Relaxed surfaces of Sc4GaTe (P4/nmm)

Miller indices refer to the conventional cell with roughly a = 4.2 Å, c = 15.1 Å. A slab's termination, or an adsorbate's site, needn't be the most stable one. Unless it was free, the lattice is the bulk crystal's, which may come from another functional.

A (205) slab (12 Ga, 48 Sc and 12 Te atoms, net moment 16.3 μB), relaxed in r2SCAN+rVV10:
72
Lattice="4.1419 0 0 0 36.929 0 0 0 24.9732" pbc="T T F"
Ga 1.035 0.713 7.582
Sc 1.035 12.553 7.807
Sc 3.106 31.235 7.767
Sc 3.106 27.325 8.136
Sc 3.106 2.523 8.25
Te 3.106 5.448 8.171
Sc 1.035 15.756 8.214
Te 1.035 9.483 8.304
Sc 1.035 21.05 8.331
Sc 1.035 24.542 8.571
Ga 3.106 14.073 8.884
Sc 3.106 36.037 8.869
Ga 1.035 18.27 9.181
Sc 1.035 29.76 9.409
Sc 3.106 11.297 9.53
Sc 1.035 32.994 9.563
Sc 3.106 7.828 9.716
Te 3.106 22.727 9.677
Sc 1.035 4.76 10.124
Sc 3.106 19.805 10.143
Sc 1.035 1.25 10.177
Te 1.035 26.885 10.21
Ga 3.106 31.413 10.574
Sc 3.106 16.45 10.659
Ga 1.035 35.416 10.861
Sc 1.035 13.462 10.981
Sc 1.035 10.186 11.261
Sc 3.106 28.726 11.325
Te 3.106 3.064 11.418
Sc 3.106 25.107 11.421
Te 1.035 7.152 11.816
Sc 1.035 22.24 11.785
Sc 3.106 0.075 11.91
Sc 1.035 18.594 11.952
Ga 3.106 11.816 12.348
Sc 3.106 33.721 12.311
Ga 1.035 15.822 12.625
Sc 1.035 30.846 12.663
Sc 3.106 9.044 13.021
Sc 1.035 27.563 13.063
Sc 3.106 5.398 13.189
Te 3.106 20.486 13.157
Sc 1.035 2.531 13.552
Te 1.035 24.574 13.556
Sc 1.035 35.841 13.648
Sc 3.106 17.453 13.712
Sc 3.106 14.177 13.992
Ga 3.106 29.151 14.113
Sc 1.035 11.188 14.314
Ga 1.035 33.154 14.399
Te 3.106 0.753 14.763
Sc 1.035 7.833 14.83
Sc 3.106 22.878 14.849
Sc 3.106 26.388 14.796
Te 1.035 4.911 15.297
Sc 1.035 19.81 15.258
Sc 1.035 16.342 15.443
Sc 3.106 31.573 15.41
Sc 3.106 34.808 15.564
Ga 3.106 9.368 15.793
Ga 1.035 13.565 16.089
Sc 1.035 28.53 16.104
Sc 3.106 3.096 16.403
Sc 3.106 6.588 16.642
Te 3.106 18.155 16.669
Sc 1.035 25.115 16.724
Sc 1.035 0.313 16.837
Sc 3.106 11.883 16.76
Te 1.035 22.19 16.802
Sc 3.106 15.085 17.166
Sc 1.035 33.333 17.206
Ga 3.106 26.925 17.391

A (115) slab (10 Ga, 40 Sc and 10 Te atoms, net moment 12.6 μB), relaxed in r2SCAN+rVV10:
60
Lattice="5.8575 0 0 2.9287 21.1697 0 0 0 28.171" pbc="T T F"
Te 2.929 3.775 7.736
Sc 5.857 3.491 7.779
Sc 1.444 6.459 8.4
Sc 4.414 6.459 8.4
Ga 2.929 8.73 8.759
Sc 5.857 9.135 9.362
Sc 2.929 1.489 9.735
Te 5.857 1.523 9.965
Sc 1.466 4.306 10.479
Sc 4.391 4.306 10.479
Sc 2.929 10.726 10.704
Ga 5.857 6.738 10.826
Ga 5.857 11.405 10.989
Sc 2.929 7.155 11.249
Sc 4.382 13.815 11.202
Sc 7.333 13.815 11.202
Te 5.857 16.389 11.617
Sc 2.929 20.302 11.85
Te 5.857 20.75 12.135
Sc 2.929 16.813 12.313
Sc 1.471 2.264 12.604
Sc 4.386 2.264 12.604
Sc 5.857 8.825 12.776
Ga 2.929 4.703 12.925
Ga 2.929 9.289 13.182
Sc 5.857 5.138 13.303
Sc 4.396 11.72 13.387
Sc 7.319 11.72 13.387
Te 2.929 14.308 13.791
Sc 5.857 18.243 13.943
Sc 5.857 14.877 14.228
Te 2.929 18.813 14.38
Sc 1.467 0.231 14.784
Sc 4.39 0.231 14.784
Sc 2.929 6.813 14.868
Ga 5.857 2.662 14.989
Ga 5.857 7.248 15.246
Sc 2.929 3.126 15.395
Sc 1.457 9.686 15.567
Sc 4.4 9.686 15.567
Sc 2.929 16.308 15.858
Te 5.857 12.37 16.035
Sc 2.929 12.818 16.321
Te 5.857 16.732 16.554
Sc 5.857 4.796 16.922
Sc 4.382 19.306 16.969
Sc 7.333 19.306 16.969
Ga 2.929 0.546 17.182
Ga 2.929 5.213 17.345
Sc 5.857 1.225 17.467
Sc 1.462 7.645 17.692
Sc 4.395 7.645 17.692
Te 2.929 10.428 18.206
Sc 5.857 10.462 18.436
Sc 2.929 2.815 18.809
Ga 5.857 3.221 19.412
Sc 1.485 5.492 19.771
Sc 4.373 5.492 19.771
Te 5.857 8.176 20.435
Sc 2.929 8.46 20.392

A (115) slab (10 Ga, 40 Sc and 10 Te atoms, net moment 15.2 μB), relaxed in r2SCAN+rVV10:
60
Lattice="5.8575 0 0 2.9287 21.1697 0 0 0 26.0559" pbc="T T F"
Sc 5.857 3.434 7.779
Te 2.929 3.66 7.775
Sc 1.449 6.395 8.37
Sc 4.409 6.395 8.37
Ga 2.929 8.707 8.709
Sc 5.857 12.856 8.663
Ga 2.929 13.465 8.873
Sc 4.414 15.859 9.08
Sc 7.301 15.859 9.08
Sc 5.857 9.052 9.364
Te 2.929 18.399 9.575
Sc 2.929 1.233 9.726
Te 5.857 1.596 10.042
Sc 5.857 18.814 10.221
Sc 1.462 4.289 10.489
Sc 4.395 4.289 10.489
Sc 2.929 10.875 10.523
Ga 5.857 6.699 10.808
Ga 5.857 11.305 10.981
Sc 2.929 7.155 11.217
Sc 4.395 13.733 11.235
Sc 7.32 13.733 11.235
Te 5.857 16.327 11.726
Sc 2.929 20.327 11.796
Sc 2.929 16.836 12.194
Te 5.857 20.84 12.26
Sc 1.471 2.295 12.665
Sc 4.387 2.295 12.665
Sc 5.857 8.796 12.788
Ga 2.929 4.705 12.928
Ga 2.929 9.271 13.128
Sc 5.857 5.181 13.268
Sc 4.387 11.682 13.391
Sc 7.328 11.682 13.391
Te 2.929 14.307 13.796
Sc 5.857 18.311 13.862
Sc 5.857 14.819 14.26
Te 2.929 18.82 14.33
Sc 1.462 0.244 14.821
Sc 4.395 0.244 14.821
Sc 2.929 6.822 14.838
Ga 5.857 2.672 15.075
Ga 5.857 7.278 15.248
Sc 2.929 3.101 15.533
Sc 1.462 9.688 15.567
Sc 4.395 9.688 15.567
Sc 2.929 16.333 15.834
Te 5.857 12.381 16.014
Sc 2.929 12.744 16.33
Te 5.857 16.747 16.481
Sc 5.857 4.925 16.692
Sc 4.372 19.288 16.976
Sc 7.343 19.288 16.976
Ga 2.929 0.512 17.183
Ga 2.929 5.27 17.346
Sc 5.857 1.121 17.393
Sc 1.449 7.582 17.686
Sc 4.409 7.582 17.686
Te 2.929 10.317 18.281
Sc 5.857 10.543 18.277

A (114) slab (10 Ga, 40 Sc and 10 Te atoms, net moment 14.5 μB), relaxed in r2SCAN+rVV10:
60
Lattice="5.8575 0 0 0 19.2603 0 0 0 27.4992" pbc="T T F"
Sc 0 4.471 7.748
Te 2.929 4.694 7.73
Sc 1.446 7.484 8.04
Sc 4.411 7.484 8.04
Ga 2.929 9.79 8.134
Sc 0 10.267 8.683
Sc 2.929 12.014 9.828
Sc 2.929 2.488 9.929
Ga 0 12.719 10.036
Sc 1.477 15.155 10.023
Sc 4.381 15.155 10.023
Te 0 2.88 10.197
Te 0 17.738 10.228
Sc 1.462 5.613 10.356
Sc 4.395 5.613 10.356
Ga 0 8.051 10.415
Sc 2.929 8.52 10.778
Sc 2.929 18.231 10.826
Sc 0 10.353 12.105
Sc 0 0.648 12.217
Sc 1.466 13.282 12.383
Sc 4.392 13.282 12.383
Ga 2.929 10.85 12.46
Te 2.929 1.214 12.628
Te 2.929 15.916 12.587
Sc 1.467 3.86 12.718
Sc 4.391 3.86 12.718
Ga 2.929 6.288 12.728
Sc 0 16.487 13.005
Sc 0 6.78 13.07
Sc 2.929 8.583 14.429
Sc 2.929 18.135 14.494
Ga 0 9.074 14.772
Sc 1.462 11.503 14.781
Sc 4.395 11.503 14.781
Te 0 14.148 14.871
Te 0 18.707 14.913
Ga 0 4.512 15.039
Sc 1.463 2.08 15.117
Sc 4.395 2.08 15.117
Sc 2.929 14.714 15.282
Sc 2.929 5.01 15.394
Sc 0 6.842 16.721
Sc 0 16.392 16.673
Ga 2.929 7.311 17.084
Sc 1.467 9.75 17.143
Sc 4.391 9.75 17.143
Te 2.929 12.483 17.302
Te 2.929 16.885 17.271
Sc 1.452 0.208 17.476
Sc 4.405 0.208 17.476
Ga 2.929 2.643 17.463
Sc 0 12.875 17.57
Sc 0 3.348 17.672
Sc 2.929 5.096 18.816
Ga 0 5.572 19.365
Sc 1.483 7.879 19.46
Sc 4.375 7.879 19.46
Te 0 10.669 19.769
Sc 2.929 10.892 19.751

A (102) slab (6 Ga, 24 Sc and 6 Te atoms, net moment 7.6 μB), relaxed in r2SCAN+rVV10:
36
Lattice="4.1419 0 0 0 17.3879 0 0 0 27.4683" pbc="T T F"
Sc 1.035 8.826 7.486
Te 1.035 5.643 8.356
Ga 3.106 10.128 8.511
Sc 3.106 7.566 9.396
Sc 3.106 12.551 9.764
Sc 3.106 4.149 10.001
Sc 1.035 15.244 10.477
Sc 1.035 9.83 10.578
Sc 1.035 1.432 10.708
Sc 1.035 6.672 11.256
Ga 1.035 12.513 11.602
Te 3.106 17.082 11.743
Ga 3.106 8.378 12.134
Te 1.035 3.853 12.157
Sc 3.106 14.213 12.473
Sc 3.106 5.759 13.132
Sc 3.106 10.976 13.234
Sc 3.106 2.169 13.506
Sc 1.035 16.821 13.962
Sc 1.035 8.014 14.235
Sc 1.035 13.231 14.336
Sc 1.035 4.777 14.995
Ga 1.035 10.612 15.334
Te 3.106 15.137 15.311
Te 1.035 1.908 15.725
Ga 3.106 6.477 15.866
Sc 3.106 12.318 16.212
Sc 3.106 0.17 16.76
Sc 3.106 9.16 16.89
Sc 3.106 3.746 16.991
Sc 1.035 14.841 17.467
Sc 1.035 6.439 17.705
Sc 1.035 11.424 18.073
Ga 1.035 8.862 18.957
Te 3.106 13.347 19.112
Sc 3.106 10.164 19.983

A (114) slab (10 Ga, 40 Sc and 10 Te atoms, net moment 9.8 μB), relaxed in r2SCAN+rVV10:
60
Lattice="5.8575 0 0 0 19.2603 0 0 0 25.1787" pbc="T T F"
Sc 0 17.511 7.582
Sc 1.442 1.28 7.716
Sc 4.416 1.28 7.716
Sc 0 7.75 7.739
Ga 2.929 18.141 7.733
Te 2.929 8.292 7.801
Te 2.929 3.852 7.95
Sc 1.451 11.015 8.008
Sc 4.406 11.015 8.008
Ga 2.929 13.343 8.073
Sc 0 4.341 8.556
Sc 0 13.772 8.682
Sc 2.929 15.719 9.606
Sc 2.929 6.047 9.889
Ga 0 16.193 10.035
Sc 1.468 18.643 10.054
Sc 4.389 18.643 10.054
Te 0 2.007 10.305
Te 0 6.572 10.359
Sc 1.468 9.205 10.396
Sc 4.389 9.205 10.396
Ga 0 11.6 10.396
Sc 2.929 2.577 10.707
Sc 2.929 12.122 10.743
Sc 0 13.885 12.121
Sc 0 4.249 12.157
Ga 2.929 14.4 12.427
Sc 1.476 16.806 12.372
Sc 4.382 16.806 12.372
Te 2.929 0.219 12.567
Te 2.929 4.79 12.611
Sc 1.476 7.464 12.807
Sc 4.382 7.464 12.807
Ga 2.929 9.869 12.751
Sc 0 0.76 13.021
Sc 0 10.385 13.058
Sc 2.929 12.148 14.436
Sc 2.929 2.432 14.472
Ga 0 12.67 14.783
Sc 1.468 15.064 14.782
Sc 4.389 15.064 14.782
Te 0 17.698 14.82
Te 0 3.002 14.874
Sc 1.468 5.626 15.125
Sc 4.389 5.626 15.125
Ga 0 8.076 15.143
Sc 2.929 18.223 15.289
Sc 2.929 8.551 15.573
Sc 0 10.498 16.496
Sc 0 0.668 16.623
Ga 2.929 10.926 17.106
Te 2.929 1.158 17.228
Sc 1.451 13.255 17.171
Sc 4.406 13.255 17.171
Ga 2.929 6.129 17.445
Te 2.929 15.978 17.377
Sc 0 16.52 17.44
Sc 1.442 3.729 17.463
Sc 4.416 3.729 17.463
Sc 0 6.758 17.597
